Relaxed structures from a DFT study of CH3CH(CH3)NC(CH3)NC(CH2)CH3 adsorbed on Co/Si-terminated CoSi(100)

They can include metastable forms and reference structures, such as a clean host or a free molecule. Learned potentials proposed many of the starting structures, and made any amorphous part.

A slab (C8Co64H15N2Si64), relaxed in rev-vdW-DF2 with the first 64 atoms held:
153
Lattice="12.4992 0 0 0 12.4992 0 0 0 25" pbc="T T F"
Co 0 2.219 6
Co 6.25 2.219 6
Co 3.125 5.344 6
Co 9.374 5.344 6
Co 0 8.469 6
Co 6.25 8.469 6
Co 3.125 11.594 6
Co 9.374 11.594 6
Si 0.983 0 6.055
Si 7.232 0 6.055
Si 4.107 3.125 6.055
Si 10.357 3.125 6.055
Si 0.983 6.25 6.055
Si 7.232 6.25 6.055
Si 4.107 9.374 6.055
Si 10.357 9.374 6.055
Si 4.687 0.58 6.874
Si 10.937 0.58 6.874
Co 2.468 1.562 6.929
Co 8.718 1.562 6.929
Si 1.562 3.704 6.874
Si 7.812 3.704 6.874
Co 5.593 4.687 6.929
Co 11.842 4.687 6.929
Si 4.687 6.829 6.874
Si 10.937 6.829 6.874
Co 2.468 7.812 6.929
Co 8.718 7.812 6.929
Si 1.562 9.954 6.874
Si 7.812 9.954 6.874
Co 5.593 10.937 6.929
Co 11.842 10.937 6.929
Co 4.687 2.468 8.21
Co 10.937 2.468 8.21
Co 1.562 5.593 8.21
Co 7.812 5.593 8.21
Co 4.687 8.718 8.21
Co 10.937 8.718 8.21
Co 1.562 11.842 8.21
Co 7.812 11.842 8.21
Si 0.58 1.562 8.264
Si 6.829 1.562 8.264
Si 3.704 4.687 8.264
Si 9.954 4.687 8.264
Si 0.58 7.812 8.264
Si 6.829 7.812 8.264
Si 3.704 10.937 8.264
Si 9.954 10.937 8.264
Co 5.344 0 9.139
Co 11.594 0 9.139
Si 3.125 0.983 9.084
Si 9.374 0.983 9.084
Co 2.219 3.125 9.139
Co 8.469 3.125 9.139
Si 0 4.107 9.084
Si 6.25 4.107 9.084
Co 5.344 6.25 9.139
Co 11.594 6.25 9.139
Si 3.125 7.232 9.084
Si 9.374 7.232 9.084
Co 2.219 9.374 9.139
Co 8.469 9.374 9.139
Si 0 10.357 9.084
Si 6.25 10.357 9.084
Co 0.013 2.219 10.422
Co 6.256 2.212 10.425
Co 9.388 5.343 10.426
Co 3.136 5.352 10.427
Co 0.02 8.483 10.43
Co 6.27 8.465 10.421
Co 3.142 11.584 10.418
Co 9.388 11.591 10.425
Si 0.98 0.001 10.481
Si 4.104 3.12 10.495
Si 10.359 3.126 10.483
Si 7.235 6.249 10.493
Si 0.986 6.252 10.495
Si 4.116 9.369 10.481
Si 10.364 9.379 10.499
Si 7.232 12.495 10.491
Si 4.686 0.563 11.304
Si 10.949 0.573 11.324
Co 2.476 1.534 11.304
Co 8.721 1.543 11.3
Si 1.568 3.692 11.305
Si 7.812 3.695 11.3
Co 5.607 4.652 11.308
Co 11.86 4.665 11.312
Si 4.705 6.813 11.299
Si 10.947 6.822 11.303
Co 2.48 7.808 11.345
Co 8.742 7.789 11.31
Si 1.601 9.934 11.314
Si 7.822 9.946 11.301
Co 5.612 10.906 11.306
Co 11.845 10.931 11.375
Co 4.721 2.472 12.613
Co 10.968 2.495 12.591
Co 1.607 5.604 12.616
Co 7.861 5.613 12.61
Co 4.747 8.728 12.591
Co 11.004 8.733 12.614
Co 1.583 11.834 12.567
Co 7.855 11.868 12.615
Si 6.843 1.538 12.848
Si 9.981 4.668 12.834
Si 0.62 7.783 12.847
Si 6.87 7.797 12.849
Si 3.709 10.897 12.808
Si 9.979 10.93 12.826
Si 0.588 1.526 12.852
Si 3.736 4.654 12.857
Si 9.437 0.973 13.445
Co 2.201 3.06 13.408
Co 8.451 3.081 13.414
Co 5.353 6.189 13.398
Co 11.588 6.192 13.412
Co 8.469 9.329 13.408
Co 5.313 12.429 13.411
Si 3.186 0.919 13.466
Si 0.095 4.052 13.47
Si 6.342 4.064 13.472
Si 3.243 7.149 13.463
Si 9.477 7.202 13.469
Si 0.134 10.252 13.502
Si 6.348 10.312 13.465
Co 2.265 9.253 13.556
Co 11.548 12.468 13.561
N 0.047 10.463 15.273
H 4.137 9.026 15.428
C 12.064 0.372 15.524
N 2.203 9.684 15.459
C 11.588 11.545 15.481
H 0.64 0.561 15.573
H 9.835 10.265 15.599
H 11.432 1.149 15.961
C 1.164 10.269 16.029
C 10.287 11.126 16.12
H 9.56 11.951 16.126
C 3.435 9.327 16.22
H 4.121 11.394 16.294
H 2.794 7.272 16.506
C 4.125 10.497 16.933
C 3.227 8.093 17.098
H 5.177 10.223 17.11
H 10.465 10.813 17.165
H 4.196 7.752 17.495
C 1.121 10.768 17.45
H 1.644 11.731 17.54
H 0.083 10.92 17.765
H 3.684 10.751 17.905
H 2.561 8.282 17.952
H 1.595 10.062 18.138

A slab (C8Co64H15N2Si64), relaxed in rev-vdW-DF2 with the first 64 atoms held:
153
Lattice="12.4992 0 0 0 12.4992 0 0 0 25" pbc="T T F"
Co 0 2.219 6
Co 6.25 2.219 6
Co 3.125 5.344 6
Co 9.374 5.344 6
Co 0 8.469 6
Co 6.25 8.469 6
Co 3.125 11.594 6
Co 9.374 11.594 6
Si 0.983 0 6.055
Si 7.232 0 6.055
Si 4.107 3.125 6.055
Si 10.357 3.125 6.055
Si 0.983 6.25 6.055
Si 7.232 6.25 6.055
Si 4.107 9.374 6.055
Si 10.357 9.374 6.055
Si 4.687 0.58 6.874
Si 10.937 0.58 6.874
Co 2.468 1.562 6.929
Co 8.718 1.562 6.929
Si 1.562 3.704 6.874
Si 7.812 3.704 6.874
Co 5.593 4.687 6.929
Co 11.842 4.687 6.929
Si 4.687 6.829 6.874
Si 10.937 6.829 6.874
Co 2.468 7.812 6.929
Co 8.718 7.812 6.929
Si 1.562 9.954 6.874
Si 7.812 9.954 6.874
Co 5.593 10.937 6.929
Co 11.842 10.937 6.929
Co 4.687 2.468 8.21
Co 10.937 2.468 8.21
Co 1.562 5.593 8.21
Co 7.812 5.593 8.21
Co 4.687 8.718 8.21
Co 10.937 8.718 8.21
Co 1.562 11.842 8.21
Co 7.812 11.842 8.21
Si 0.58 1.562 8.264
Si 6.829 1.562 8.264
Si 3.704 4.687 8.264
Si 9.954 4.687 8.264
Si 0.58 7.812 8.264
Si 6.829 7.812 8.264
Si 3.704 10.937 8.264
Si 9.954 10.937 8.264
Co 5.344 0 9.139
Co 11.594 0 9.139
Si 3.125 0.983 9.084
Si 9.374 0.983 9.084
Co 2.219 3.125 9.139
Co 8.469 3.125 9.139
Si 0 4.107 9.084
Si 6.25 4.107 9.084
Co 5.344 6.25 9.139
Co 11.594 6.25 9.139
Si 3.125 7.232 9.084
Si 9.374 7.232 9.084
Co 2.219 9.374 9.139
Co 8.469 9.374 9.139
Si 0 10.357 9.084
Si 6.25 10.357 9.084
Co 0.014 2.219 10.425
Co 6.262 2.227 10.426
Co 9.394 5.34 10.421
Co 3.148 5.361 10.433
Co 0.013 8.466 10.423
Co 6.265 8.456 10.421
Co 3.138 11.593 10.422
Co 9.378 11.586 10.424
Si 0.985 0.003 10.482
Si 4.111 3.129 10.495
Si 10.36 3.124 10.492
Si 7.24 6.247 10.482
Si 0.991 6.254 10.498
Si 4.106 9.372 10.486
Si 10.355 9.372 10.489
Si 7.228 12.492 10.495
Si 4.694 0.567 11.306
Si 10.935 0.571 11.299
Co 2.486 1.541 11.312
Co 8.732 1.526 11.305
Si 1.573 3.697 11.303
Si 7.831 3.69 11.293
Co 5.601 4.689 11.348
Co 11.867 4.664 11.308
Si 4.733 6.807 11.325
Si 10.947 6.823 11.296
Co 8.732 7.782 11.308
Si 7.807 9.933 11.306
Si 1.574 9.95 11.319
Co 5.599 10.905 11.308
Co 11.845 10.92 11.296
Co 2.474 7.806 11.375
Co 4.731 2.479 12.614
Co 10.986 2.489 12.608
Co 1.631 5.607 12.61
Co 7.867 5.606 12.59
Co 4.712 8.699 12.582
Co 10.981 8.748 12.609
Co 7.845 11.845 12.613
Co 1.593 11.873 12.588
Si 0.607 1.544 12.833
Si 9.995 4.675 12.845
Si 0.604 7.809 12.815
Si 6.824 7.751 12.848
Si 9.967 10.913 12.846
Si 6.862 1.528 12.857
Si 3.745 4.658 12.851
Si 3.714 10.903 12.857
Co 2.213 3.067 13.411
Co 8.482 3.064 13.387
Si 6.373 4.018 13.447
Co 11.596 6.208 13.403
Co 8.437 9.302 13.409
Si 0.058 10.353 13.438
Co 5.326 12.434 13.409
Co 11.574 12.457 13.412
Si 3.22 0.929 13.47
Si 9.466 0.939 13.469
Si 0.102 4.079 13.468
Si 3.256 7.135 13.498
Si 9.481 7.194 13.451
Si 6.312 10.292 13.469
Co 5.382 6.09 13.641
Co 2.167 9.354 13.551
N 3.085 7.333 15.26
H 7.895 5.463 15.437
C 2.148 8.434 15.452
C 2.667 9.746 15.513
N 5.156 6.368 15.598
H 0.358 7.203 15.558
H 3.748 9.895 15.587
H 6.008 3.697 15.949
H 2.055 10.542 15.943
C 4.106 7.016 16.091
H 7.734 7.101 16.112
C 0.835 8.047 16.087
H 0.13 8.891 16.095
C 7.55 6.034 16.308
C 6.078 5.783 16.611
C 5.767 4.302 16.838
H 4.701 4.149 17.066
H 1.001 7.721 17.129
H 8.155 5.73 17.177
C 3.959 7.422 17.538
H 5.883 6.29 17.565
H 6.368 3.914 17.675
H 3.097 8.085 17.656
H 4.848 7.96 17.897
H 3.808 6.543 18.183

A slab (C8Co64H15N2Si64), relaxed in rev-vdW-DF2 with the first 64 atoms held:
153
Lattice="12.4992 0 0 0 12.4992 0 0 0 25" pbc="T T F"
Co 0 2.219 6
Co 6.25 2.219 6
Co 3.125 5.344 6
Co 9.374 5.344 6
Co 0 8.469 6
Co 6.25 8.469 6
Co 3.125 11.594 6
Co 9.374 11.594 6
Si 0.983 0 6.055
Si 7.232 0 6.055
Si 4.107 3.125 6.055
Si 10.357 3.125 6.055
Si 0.983 6.25 6.055
Si 7.232 6.25 6.055
Si 4.107 9.374 6.055
Si 10.357 9.374 6.055
Si 4.687 0.58 6.874
Si 10.937 0.58 6.874
Co 2.468 1.562 6.929
Co 8.718 1.562 6.929
Si 1.562 3.704 6.874
Si 7.812 3.704 6.874
Co 5.593 4.687 6.929
Co 11.842 4.687 6.929
Si 4.687 6.829 6.874
Si 10.937 6.829 6.874
Co 2.468 7.812 6.929
Co 8.718 7.812 6.929
Si 1.562 9.954 6.874
Si 7.812 9.954 6.874
Co 5.593 10.937 6.929
Co 11.842 10.937 6.929
Co 4.687 2.468 8.21
Co 10.937 2.468 8.21
Co 1.562 5.593 8.21
Co 7.812 5.593 8.21
Co 4.687 8.718 8.21
Co 10.937 8.718 8.21
Co 1.562 11.842 8.21
Co 7.812 11.842 8.21
Si 0.58 1.562 8.264
Si 6.829 1.562 8.264
Si 3.704 4.687 8.264
Si 9.954 4.687 8.264
Si 0.58 7.812 8.264
Si 6.829 7.812 8.264
Si 3.704 10.937 8.264
Si 9.954 10.937 8.264
Co 5.344 0 9.139
Co 11.594 0 9.139
Si 3.125 0.983 9.084
Si 9.374 0.983 9.084
Co 2.219 3.125 9.139
Co 8.469 3.125 9.139
Si 0 4.107 9.084
Si 6.25 4.107 9.084
Co 5.344 6.25 9.139
Co 11.594 6.25 9.139
Si 3.125 7.232 9.084
Si 9.374 7.232 9.084
Co 2.219 9.374 9.139
Co 8.469 9.374 9.139
Si 0 10.357 9.084
Si 6.25 10.357 9.084
Co 0.004 2.212 10.424
Co 6.263 2.219 10.422
Co 3.139 5.343 10.425
Co 9.387 5.352 10.426
Co 0.02 8.465 10.421
Co 6.273 8.486 10.433
Co 3.138 11.591 10.423
Co 9.39 11.581 10.421
Si 4.11 3.128 10.482
Si 10.352 3.118 10.495
Si 0.986 6.249 10.492
Si 7.236 6.254 10.495
Si 4.116 9.379 10.498
Si 10.365 9.372 10.482
Si 0.98 12.497 10.489
Si 7.231 12.496 10.486
Si 4.699 0.576 11.319
Si 10.932 0.559 11.306
Co 2.47 1.546 11.296
Co 8.724 1.53 11.308
Si 1.561 3.696 11.299
Si 7.819 3.692 11.306
Co 5.611 4.666 11.312
Co 11.857 4.651 11.305
Si 4.698 6.822 11.303
Si 10.956 6.815 11.294
Co 2.492 7.789 11.308
Co 8.726 7.814 11.348
Si 1.573 9.948 11.296
Si 7.858 9.932 11.325
Co 11.857 10.906 11.308
Co 5.599 10.931 11.375
Co 4.718 2.499 12.588
Co 10.97 2.471 12.613
Co 1.612 5.614 12.608
Co 7.856 5.604 12.614
Co 4.756 8.732 12.61
Co 10.992 8.731 12.59
Co 7.837 11.824 12.582
Co 1.607 11.873 12.609
Si 0.592 1.539 12.846
Si 3.732 4.669 12.833
Si 0.621 7.8 12.845
Si 3.729 10.934 12.816
Si 9.949 10.876 12.848
Si 6.839 1.529 12.856
Si 9.987 4.653 12.857
Si 6.87 7.783 12.852
Si 3.183 0.978 13.438
Co 2.2 3.083 13.412
Co 8.451 3.06 13.409
Co 5.338 6.192 13.411
Co 11.607 6.189 13.388
Si 9.499 7.143 13.447
Co 2.222 9.333 13.403
Co 11.562 12.427 13.409
Si 9.437 0.917 13.469
Si 0.092 4.064 13.469
Si 6.345 4.054 13.47
Si 3.227 7.203 13.468
Si 0.106 10.319 13.451
Si 6.381 10.259 13.499
Co 8.507 9.215 13.641
Co 5.292 12.479 13.551
N 6.211 10.459 15.261
H 11.022 8.591 15.439
C 5.795 0.373 15.512
C 5.274 11.561 15.452
H 6.876 0.521 15.586
N 8.282 9.493 15.598
H 3.483 10.331 15.561
H 5.183 1.17 15.942
H 9.146 6.821 15.951
C 7.232 10.143 16.091
H 10.858 10.23 16.114
C 3.962 11.175 16.088
H 3.258 12.02 16.097
C 10.675 9.162 16.311
C 9.203 8.908 16.612
C 8.896 7.427 16.838
H 7.829 7.269 17.058
H 4.128 10.85 17.131
H 11.28 8.86 17.18
C 7.088 10.553 17.538
H 9.006 9.415 17.566
H 9.493 7.042 17.679
H 6.226 11.216 17.655
H 7.977 11.091 17.894
H 6.937 9.676 18.184
